Relaxed structures: Ag2ZnSiS4

A uniaxial stress strained Ag2ZnSiS4 along [110]. Positive strain is tensile. The atoms and the rest of the lattice relaxed, so that the only stress is the imposed one.

Ag2ZnSiS4 (I-4), relaxed in r2SCAN+D3(BJ)-ATM:
{"group": "I-4", "cell": {"a": 5.685, "c": 10.152}, "sites": [["Ag", "2a", 0, 0, 0], ["Ag", "2d", 0, 0.5, 0.75], ["S", "8g", 0.2027, 0.2668, 0.3691], ["Si", "2c", 0, 0.5, 0.25], ["Zn", "2b", 0, 0, 0.5]]}

Ag2ZnSiS4 (I-4), -0.8% uniaxial strain along [110], relaxed in HSE06:
{"group": "C2", "cell": {"a": 8.026, "b": 10.358, "c": 5.699, "beta": 134.76}, "sites": [["Ag", "2a", 0, 0.9991, 0], ["Ag", "2b", 0, 0.7496, 0.5], ["S", "4c", 0.2019, 0.3686, 0.4699], ["S", "4c", 0.231, 0.1323, 0.9323], ["Si", "2b", 0, 0.2499, 0.5], ["Zn", "2a", 0, 0.4997, 0]]}

Ag2ZnSiS4 (I-4), -0.8% uniaxial strain along [110], relaxed in PBEsol:
{"group": "C2", "cell": {"a": 7.855, "b": 10.346, "c": 5.577, "beta": 134.76}, "sites": [["Ag", "2a", 0, 0.0009, 0], ["Ag", "2b", 0, 0.7506, 0.5], ["S", "4c", 0.2087, 0.3687, 0.9431], ["S", "4c", 0.2352, 0.1303, 0.526], ["Si", "2b", 0, 0.2501, 0.5], ["Zn", "2a", 0, 0.5003, 0]]}

Ag2ZnSiS4 (I-4), -0.8% uniaxial strain along [110], relaxed in r2SCAN:
{"group": "C2", "cell": {"a": 8.004, "b": 10.269, "c": 5.683, "beta": 134.76}, "sites": [["Ag", "2a", 0, 0.999, 0], ["Ag", "2b", 0, 0.7493, 0.5], ["S", "4c", 0.2026, 0.3693, 0.469], ["S", "4c", 0.2324, 0.1317, 0.9346], ["Si", "2b", 0, 0.25, 0.5], ["Zn", "2a", 0, 0.4998, 0]]}

Ag2ZnSiS4 (I-4), -0.8% uniaxial strain along [110], relaxed in r2SCAN+D3(BJ)-ATM:
{"group": "C2", "cell": {"a": 7.975, "b": 10.213, "c": 5.662, "beta": 134.76}, "sites": [["Ag", "2a", 0, 0.999, 0], ["Ag", "2b", 0, 0.7492, 0.5], ["S", "4c", 0.2032, 0.3695, 0.4694], ["S", "4c", 0.2328, 0.1315, 0.9355], ["Si", "2b", 0, 0.25, 0.5], ["Zn", "2a", 0, 0.4998, 0]]}

Ag2ZnSiS4 (I-4), -0.8% uniaxial strain along [110], relaxed in HISS:
{"group": "C2", "cell": {"a": 8.011, "b": 10.28, "c": 5.688, "beta": 134.76}, "sites": [["Ag", "2a", 0, 0.9991, 0], ["Ag", "2b", 0, 0.7495, 0.5], ["S", "4c", 0.1999, 0.3687, 0.4679], ["S", "4c", 0.231, 0.1321, 0.9304], ["Si", "2b", 0, 0.2499, 0.5], ["Zn", "2a", 0, 0.4997, 0]]}

Ag2ZnSiS4 (I-4), +0.8% uniaxial strain along [110], relaxed in HSE06:
{"group": "C2", "cell": {"a": 8.089, "b": 10.246, "c": 5.743, "beta": 134.77}, "sites": [["Ag", "2a", 0, 0.9991, 0], ["Ag", "2b", 0, 0.2498, 0.5], ["S", "4c", 0.2007, 0.632, 0.9313], ["S", "4c", 0.2315, 0.8688, 0.5303], ["Si", "2b", 0, 0.7498, 0.5], ["Zn", "2a", 0, 0.4997, 0]]}

Ag2ZnSiS4 (I-4), +0.8% uniaxial strain along [110], relaxed in PBEsol:
{"group": "C2", "cell": {"a": 7.918, "b": 10.226, "c": 5.621, "beta": 134.77}, "sites": [["Ag", "2a", 0, 0.9992, 0], ["Ag", "2b", 0, 0.2495, 0.5], ["S", "4c", 0.2083, 0.6311, 0.9423], ["S", "4c", 0.2348, 0.8698, 0.5261], ["Si", "2b", 0, 0.7499, 0.5], ["Zn", "2a", 0, 0.4997, 0]]}

Ag2ZnSiS4 (I-4), +0.8% uniaxial strain along [110], relaxed in r2SCAN:
{"group": "C2", "cell": {"a": 8.066, "b": 10.152, "c": 5.727, "beta": 134.76}, "sites": [["Ag", "2a", 0, 0.001, 0], ["Ag", "2b", 0, 0.2504, 0.5], ["S", "4c", 0.2021, 0.6305, 0.469], ["S", "4c", 0.2321, 0.8686, 0.9336], ["Si", "2b", 0, 0.7501, 0.5], ["Zn", "2a", 0, 0.5003, 0]]}

Ag2ZnSiS4 (I-4), +0.8% uniaxial strain along [110], relaxed in r2SCAN+D3(BJ)-ATM:
{"group": "C2", "cell": {"a": 8.039, "b": 10.09, "c": 5.707, "beta": 134.77}, "sites": [["Ag", "2a", 0, 0.999, 0], ["Ag", "2b", 0, 0.2494, 0.5], ["S", "4c", 0.2022, 0.6313, 0.9347], ["S", "4c", 0.2335, 0.8696, 0.5308], ["Si", "2b", 0, 0.7499, 0.5], ["Zn", "2a", 0, 0.4998, 0]]}

Ag2ZnSiS4 (I-4), +0.8% uniaxial strain along [110], relaxed in HISS:
{"group": "C2", "cell": {"a": 8.073, "b": 10.168, "c": 5.732, "beta": 134.76}, "sites": [["Ag", "2a", 0, 0.9992, 0], ["Ag", "2b", 0, 0.2497, 0.5], ["S", "4c", 0.1987, 0.6319, 0.9293], ["S", "4c", 0.2316, 0.8689, 0.5323], ["Si", "2b", 0, 0.7499, 0.5], ["Zn", "2a", 0, 0.4997, 0]]}

Ag2ZnSiS4 (I-4), +1.6% uniaxial strain along [110], relaxed in HSE06:
{"group": "C2", "cell": {"a": 8.087, "b": 10.19, "c": 5.765, "beta": 134.53}, "sites": [["Ag", "2a", 0, 0.9983, 0], ["Ag", "2b", 0, 0.2497, 0.5], ["S", "4c", 0.2001, 0.6323, 0.93], ["S", "4c", 0.2318, 0.8693, 0.5306], ["Si", "2b", 0, 0.7496, 0.5], ["Zn", "2a", 0, 0.4993, 0]]}

Ag2ZnSiS4 (I-4), +1.6% uniaxial strain along [110], relaxed in PBEsol:
{"group": "C2", "cell": {"a": 7.919, "b": 10.166, "c": 5.643, "beta": 134.54}, "sites": [["Ag", "2a", 0, 0.9984, 0], ["Ag", "2b", 0, 0.2489, 0.5], ["S", "4c", 0.2078, 0.6315, 0.9413], ["S", "4c", 0.235, 0.8703, 0.5263], ["Si", "2b", 0, 0.7498, 0.5], ["Zn", "2a", 0, 0.4993, 0]]}

Ag2ZnSiS4 (I-4), +1.6% uniaxial strain along [110], relaxed in r2SCAN:
{"group": "C2", "cell": {"a": 8.067, "b": 10.09, "c": 5.75, "beta": 134.54}, "sites": [["Ag", "2a", 0, 0.0018, 0], ["Ag", "2b", 0, 0.2508, 0.5], ["S", "4c", 0.202, 0.63, 0.4686], ["S", "4c", 0.2314, 0.8683, 0.9325], ["Si", "2b", 0, 0.7503, 0.5], ["Zn", "2a", 0, 0.5006, 0]]}

Ag2ZnSiS4 (I-4), +1.6% uniaxial strain along [110], relaxed in r2SCAN+D3(BJ)-ATM:
{"group": "C2", "cell": {"a": 8.038, "b": 10.028, "c": 5.73, "beta": 134.54}, "sites": [["Ag", "2a", 0, 0.9981, 0], ["Ag", "2b", 0, 0.249, 0.5], ["S", "4c", 0.2017, 0.6316, 0.9335], ["S", "4c", 0.2337, 0.8702, 0.531], ["Si", "2b", 0, 0.7498, 0.5], ["Zn", "2a", 0, 0.4994, 0]]}

Ag2ZnSiS4 (I-4), +1.6% uniaxial strain along [110], relaxed in HISS:
{"group": "C2", "cell": {"a": 8.071, "b": 10.112, "c": 5.755, "beta": 134.53}, "sites": [["Ag", "2a", 0, 0.9983, 0], ["Ag", "2b", 0, 0.2494, 0.5], ["S", "4c", 0.1981, 0.6322, 0.928], ["S", "4c", 0.2319, 0.8694, 0.5326], ["Si", "2b", 0, 0.7497, 0.5], ["Zn", "2a", 0, 0.4994, 0]]}

Ag2ZnSiS4 (I-4), +1.6% uniaxial strain along [110], other dimensions held, relaxed in HSE06:
{"group": "C2", "cell": {"a": 8.091, "b": 10.303, "c": 5.767, "beta": 134.55}, "sites": [["Ag", "2a", 0, 0.0016, 0], ["Ag", "2b", 0, 0.2502, 0.5], ["S", "4c", 0.2007, 0.6311, 0.4691], ["S", "4c", 0.2298, 0.8675, 0.9294], ["Si", "2b", 0, 0.7504, 0.5], ["Zn", "2a", 0, 0.5006, 0]]}

Ag2ZnSiS4 (I-4), +1.6% uniaxial strain along [110], other dimensions held, relaxed in PBEsol:
{"group": "C2", "cell": {"a": 7.918, "b": 10.287, "c": 5.644, "beta": 134.55}, "sites": [["Ag", "2a", 0, 0.0016, 0], ["Ag", "2b", 0, 0.2507, 0.5], ["S", "4c", 0.2084, 0.63, 0.4736], ["S", "4c", 0.2333, 0.8684, 0.9408], ["Si", "2b", 0, 0.7503, 0.5], ["Zn", "2a", 0, 0.5006, 0]]}

Ag2ZnSiS4 (I-4), +1.6% uniaxial strain along [110], other dimensions held, relaxed in r2SCAN:
{"group": "C2", "cell": {"a": 8.069, "b": 10.209, "c": 5.751, "beta": 134.55}, "sites": [["Ag", "2a", 0, 0.0018, 0], ["Ag", "2b", 0, 0.2506, 0.5], ["S", "4c", 0.2015, 0.6303, 0.4684], ["S", "4c", 0.2313, 0.8681, 0.9318], ["Si", "2b", 0, 0.7503, 0.5], ["Zn", "2a", 0, 0.5005, 0]]}

Ag2ZnSiS4 (I-4), +1.6% uniaxial strain along [110], other dimensions held, relaxed in r2SCAN+D3(BJ)-ATM:
{"group": "C2", "cell": {"a": 8.04, "b": 10.15, "c": 5.73, "beta": 134.55}, "sites": [["Ag", "2a", 0, 0.0018, 0], ["Ag", "2b", 0, 0.2509, 0.5], ["S", "4c", 0.2022, 0.6301, 0.4687], ["S", "4c", 0.2316, 0.8682, 0.9329], ["Si", "2b", 0, 0.7502, 0.5], ["Zn", "2a", 0, 0.5005, 0]]}

Ag2ZnSiS4 (I-4), +1.6% uniaxial strain along [110], other dimensions held, relaxed in HISS:
{"group": "C2", "cell": {"a": 8.076, "b": 10.224, "c": 5.756, "beta": 134.55}, "sites": [["Ag", "2a", 0, 0.0016, 0], ["Ag", "2b", 0, 0.2504, 0.5], ["S", "4c", 0.1987, 0.6309, 0.467], ["S", "4c", 0.2298, 0.8676, 0.9274], ["Si", "2b", 0, 0.7504, 0.5], ["Zn", "2a", 0, 0.5006, 0]]}
